Relaxed structures from a DFT study of H at the coincidence interface of Mo(110) with N-terminated WC-type TaN(0001)

They can include metastable forms and reference structures, such as a clean host or a free molecule. Learned potentials proposed many of the starting structures, and made any amorphous part.

A slab (HMo89N56Ta42), relaxed in r2SCAN with the first 43 atoms held:
188
Lattice="0 7.7175 0 -13.6428 0 0 0 0 34.03" pbc="T T F"
Ta -7.311 0.34 13.397
Ta -13.247 1.516 13.412
Ta -2.503 2.002 13.376
Ta -5.38 2.527 13.371
Ta -8.296 3.112 13.43
Ta -0.578 4.255 13.393
Ta -3.467 4.739 13.373
Ta -6.343 5.292 13.394
Ta -12.262 6.477 13.447
Ta -1.54 6.986 13.381
Ta -4.421 7.488 13.366
Ta -10.272 0.92 13.471
Ta -11.268 3.704 13.487
Ta -9.288 5.874 13.455
N -6.949 1.996 14.668
N -7.91 4.771 14.691
N -5.987 6.945 14.685
N -8.869 7.511 14.684
N -12.034 0.483 14.808
N -1.248 0.929 14.797
N -4.09 1.382 14.767
N -9.873 2.564 14.752
N -13.005 3.226 14.801
N -2.207 3.646 14.785
N -5.044 4.138 14.751
N -0.305 5.943 14.792
N -3.147 6.373 14.777
N -10.993 5.407 14.867
Mo -2.553 1.939 16.229
Mo -5.4 2.187 16.242
Mo -0.736 4.326 16.245
Mo -3.5 4.634 16.224
Mo -1.613 6.983 16.233
Mo -4.436 7.294 16.222
Mo -13.432 1.659 16.27
Mo -9.119 4.539 16.331
Mo -6.352 4.677 16.347
Mo -12.505 6.724 16.314
Mo -10.798 1.793 16.408
Mo -8.129 2.03 16.39
Mo -9.86 7.12 16.394
Mo -7.203 7.239 16.376
Mo -11.783 4.179 16.456
N -1.128 0.949 6.517
N -4.052 1.506 6.497
N -6.979 2.057 6.526
N -12.823 3.147 6.547
N -2.101 3.708 6.506
N -5.027 4.263 6.503
N -7.953 4.81 6.542
N -0.154 5.907 6.531
N -3.076 6.466 6.499
N -6.004 7.019 6.512
N -11.85 0.388 6.557
N -9.901 2.596 6.564
N -10.875 5.349 6.565
N -8.928 7.561 6.554
Ta -2.456 2.037 7.529
Ta -5.387 2.59 7.528
Ta -3.432 4.795 7.523
Ta -6.364 5.345 7.542
Ta -1.481 6.996 7.541
Ta -4.409 7.552 7.521
Ta -7.343 0.38 7.556
Ta -10.27 0.921 7.597
Ta -13.18 1.476 7.572
Ta -8.32 3.133 7.576
Ta -11.24 3.676 7.6
Ta -0.508 4.236 7.557
Ta -9.296 5.885 7.591
Ta -12.21 6.433 7.588
N -1.174 0.915 9.124
N -4.11 1.458 9.104
N -7.051 2.009 9.132
N -2.151 3.668 9.113
N -5.091 4.213 9.109
N -8.026 4.767 9.15
N -0.198 5.879 9.139
N -3.13 6.421 9.105
N -6.072 6.968 9.118
N -11.9 0.367 9.166
N -9.968 2.568 9.173
N -12.867 3.125 9.156
N -10.935 5.325 9.175
N -9 7.526 9.162
Ta -7.361 0.352 10.521
Ta -13.203 1.473 10.536
Ta -2.483 2.011 10.493
Ta -5.409 2.554 10.493
Ta -8.336 3.112 10.542
Ta -0.534 4.226 10.519
Ta -3.458 4.762 10.489
Ta -6.385 5.311 10.509
Ta -1.508 6.977 10.504
Ta -4.433 7.515 10.487
Ta -10.284 0.916 10.566
Ta -11.256 3.676 10.572
Ta -9.31 5.872 10.559
Ta -12.229 6.434 10.555
N -4.101 1.441 11.929
N -2.164 3.663 11.944
N -5.073 4.197 11.937
N -3.132 6.407 11.933
N -6.044 6.954 11.939
N -11.914 0.385 12.007
N -1.191 0.92 11.956
N -7.022 2.002 11.95
N -9.959 2.572 12.016
N -12.885 3.145 11.994
N -8.001 4.765 11.974
N -10.94 5.336 12.027
N -0.218 5.893 11.973
N -8.982 7.523 11.99
Mo -0.849 0.586 18.502
Mo -6.307 0.712 18.496
Mo -3.576 0.688 18.474
Mo -1.767 3.2 18.494
Mo -7.241 3.282 18.495
Mo -4.483 3.28 18.483
Mo -13.588 5.705 18.543
Mo -8.166 5.827 18.525
Mo -2.665 5.808 18.475
Mo -5.4 5.857 18.478
Mo -11.803 0.553 18.595
Mo -9.063 0.659 18.605
Mo -12.709 3.115 18.62
Mo -9.974 3.193 18.625
Mo -10.879 5.729 18.611
Mo -2.694 1.949 20.738
Mo -5.416 1.983 20.735
Mo -3.606 4.541 20.73
Mo -4.503 7.121 20.731
Mo -1.789 7.085 20.742
Mo -13.617 1.924 20.775
Mo -10.866 1.915 20.818
Mo -8.125 1.946 20.793
Mo -11.792 4.489 20.813
Mo -9.034 4.501 20.792
Mo -6.321 4.547 20.754
Mo -0.89 4.51 20.763
Mo -12.705 7.063 20.784
Mo -9.953 7.067 20.798
Mo -7.221 7.102 20.77
Mo -11.791 0.641 23.012
Mo -9.04 0.659 23.023
Mo -6.319 0.651 22.994
Mo -3.615 0.656 22.965
Mo -0.887 0.65 22.984
Mo -12.707 3.217 23.001
Mo -9.963 3.218 23.02
Mo -7.231 3.224 23.011
Mo -4.513 3.228 22.972
Mo -1.797 3.223 22.975
Mo -13.62 5.791 22.988
Mo -10.871 5.791 23.007
Mo -8.142 5.796 23.011
Mo -5.426 5.79 22.987
Mo -2.707 5.801 22.979
Mo -13.615 1.943 25.236
Mo -2.701 1.934 25.216
Mo -5.438 1.956 25.236
Mo -11.789 4.515 25.224
Mo -6.325 4.504 25.243
Mo -3.602 4.521 25.212
Mo -0.88 4.508 25.228
Mo -12.705 7.077 25.232
Mo -9.963 7.079 25.24
Mo -7.238 7.074 25.22
Mo -4.514 7.085 25.23
Mo -1.786 7.091 25.217
Mo -10.877 1.933 25.252
Mo -8.13 1.929 25.255
Mo -9.029 4.482 25.253
Mo -9.047 0.573 27.328
Mo -10.055 3.22 27.34
Mo -13.61 5.76 27.349
Mo -8.159 5.823 27.325
Mo -2.687 5.827 27.343
Mo -5.414 5.855 27.319
Mo -11.81 0.611 27.355
Mo -6.334 0.609 27.362
Mo -3.592 0.654 27.36
Mo -0.887 0.69 27.352
Mo -12.665 3.209 27.364
Mo -1.83 3.233 27.358
Mo -4.425 3.255 27.366
Mo -10.882 5.779 27.355
H -4.955 1.611 28.415

A slab (HMo89N56Ta42), relaxed in r2SCAN with the first 43 atoms held:
188
Lattice="0 7.7175 0 -13.6428 0 0 0 0 34.03" pbc="T T F"
Ta -7.311 0.34 13.397
Ta -13.247 1.516 13.412
Ta -2.503 2.002 13.376
Ta -5.38 2.527 13.371
Ta -8.296 3.112 13.43
Ta -0.578 4.255 13.393
Ta -3.467 4.739 13.373
Ta -6.343 5.292 13.394
Ta -12.262 6.477 13.447
Ta -1.54 6.986 13.381
Ta -4.421 7.488 13.366
Ta -10.272 0.92 13.471
Ta -11.268 3.704 13.487
Ta -9.288 5.874 13.455
N -6.949 1.996 14.668
N -7.91 4.771 14.691
N -5.987 6.945 14.685
N -8.869 7.511 14.684
N -12.034 0.483 14.808
N -1.248 0.929 14.797
N -4.09 1.382 14.767
N -9.873 2.564 14.752
N -13.005 3.226 14.801
N -2.207 3.646 14.785
N -5.044 4.138 14.751
N -0.305 5.943 14.792
N -3.147 6.373 14.777
N -10.993 5.407 14.867
Mo -2.553 1.939 16.229
Mo -5.4 2.187 16.242
Mo -0.736 4.326 16.245
Mo -3.5 4.634 16.224
Mo -1.613 6.983 16.233
Mo -4.436 7.294 16.222
Mo -13.432 1.659 16.27
Mo -9.119 4.539 16.331
Mo -6.352 4.677 16.347
Mo -12.505 6.724 16.314
Mo -10.798 1.793 16.408
Mo -8.129 2.03 16.39
Mo -9.86 7.12 16.394
Mo -7.203 7.239 16.376
Mo -11.783 4.179 16.456
N -1.126 0.948 6.517
N -4.05 1.506 6.497
N -6.977 2.057 6.526
N -12.821 3.147 6.547
N -2.1 3.708 6.506
N -5.026 4.263 6.503
N -7.951 4.81 6.542
N -0.152 5.906 6.531
N -3.075 6.466 6.499
N -6.002 7.019 6.511
N -11.848 0.388 6.557
N -9.9 2.596 6.564
N -10.874 5.349 6.565
N -8.926 7.561 6.554
Ta -2.455 2.037 7.529
Ta -5.386 2.59 7.528
Ta -3.431 4.795 7.523
Ta -6.364 5.345 7.542
Ta -1.481 6.996 7.541
Ta -4.408 7.552 7.521
Ta -7.342 0.38 7.556
Ta -10.27 0.921 7.597
Ta -13.18 1.476 7.572
Ta -8.32 3.133 7.576
Ta -11.24 3.676 7.6
Ta -0.508 4.236 7.557
Ta -9.296 5.885 7.591
Ta -12.21 6.433 7.588
N -1.174 0.915 9.124
N -4.11 1.458 9.103
N -7.051 2.01 9.132
N -2.152 3.669 9.113
N -5.092 4.213 9.109
N -8.027 4.767 9.15
N -0.198 5.879 9.139
N -3.13 6.421 9.105
N -6.072 6.968 9.118
N -11.9 0.367 9.166
N -9.969 2.568 9.173
N -12.868 3.125 9.156
N -10.935 5.325 9.175
N -9 7.526 9.162
Ta -7.361 0.352 10.521
Ta -13.203 1.473 10.536
Ta -2.483 2.011 10.493
Ta -5.409 2.554 10.493
Ta -8.336 3.112 10.542
Ta -0.534 4.226 10.519
Ta -3.458 4.762 10.489
Ta -6.385 5.311 10.509
Ta -1.508 6.977 10.504
Ta -4.433 7.515 10.486
Ta -10.284 0.916 10.566
Ta -11.256 3.676 10.572
Ta -9.31 5.872 10.559
Ta -12.229 6.434 10.555
N -4.101 1.441 11.929
N -2.164 3.663 11.943
N -5.073 4.197 11.937
N -3.132 6.407 11.933
N -6.044 6.954 11.939
N -11.914 0.385 12.007
N -1.191 0.92 11.956
N -7.022 2.002 11.95
N -9.959 2.572 12.016
N -12.885 3.145 11.994
N -8.001 4.766 11.974
N -10.94 5.336 12.027
N -0.218 5.893 11.973
N -8.982 7.523 11.99
Mo -0.843 0.584 18.5
Mo -6.3 0.711 18.496
Mo -3.573 0.689 18.473
Mo -1.763 3.198 18.496
Mo -7.238 3.28 18.495
Mo -4.481 3.279 18.481
Mo -13.586 5.704 18.544
Mo -8.164 5.827 18.527
Mo -2.663 5.806 18.478
Mo -5.395 5.855 18.479
Mo -11.797 0.552 18.596
Mo -9.057 0.661 18.606
Mo -12.706 3.114 18.618
Mo -9.97 3.193 18.623
Mo -10.875 5.728 18.609
Mo -2.685 1.949 20.731
Mo -5.409 1.978 20.743
Mo -3.599 4.537 20.726
Mo -4.499 7.115 20.738
Mo -1.786 7.087 20.746
Mo -13.609 1.923 20.772
Mo -10.862 1.919 20.813
Mo -8.121 1.94 20.785
Mo -11.785 4.489 20.811
Mo -9.024 4.5 20.797
Mo -6.311 4.546 20.754
Mo -0.883 4.508 20.763
Mo -12.698 7.06 20.785
Mo -9.943 7.067 20.804
Mo -7.211 7.097 20.764
Mo -11.783 0.64 23.002
Mo -9.032 0.646 23.008
Mo -3.605 0.643 22.976
Mo -0.878 0.645 22.986
Mo -6.316 0.652 22.991
Mo -12.696 3.215 22.998
Mo -9.951 3.214 23.02
Mo -7.217 3.235 23.017
Mo -4.503 3.226 22.973
Mo -1.792 3.22 22.97
Mo -13.609 5.789 22.992
Mo -10.867 5.787 23.01
Mo -8.13 5.793 23.015
Mo -5.411 5.795 22.985
Mo -2.693 5.796 22.974
Mo -13.6 1.937 25.224
Mo -10.874 1.932 25.238
Mo -8.126 1.93 25.242
Mo -5.403 1.929 25.221
Mo -2.688 1.932 25.214
Mo -11.781 4.513 25.246
Mo -3.613 4.524 25.227
Mo -0.87 4.504 25.21
Mo -12.689 7.074 25.238
Mo -9.957 7.089 25.229
Mo -7.199 7.059 25.241
Mo -4.505 7.078 25.233
Mo -1.779 7.08 25.225
Mo -9.042 4.507 25.26
Mo -6.303 4.502 25.257
Mo -6.334 0.657 27.327
Mo -3.591 0.711 27.311
Mo -0.856 0.691 27.344
Mo -7.2 3.118 27.337
Mo -4.469 3.185 27.328
Mo -1.783 3.239 27.343
Mo -2.611 5.786 27.329
Mo -11.776 0.634 27.359
Mo -9.048 0.616 27.354
Mo -9.991 3.19 27.388
Mo -12.691 3.258 27.36
Mo -10.864 5.802 27.364
Mo -8.232 5.785 27.364
Mo -0.005 5.809 27.361
H -8.466 4.109 28.442
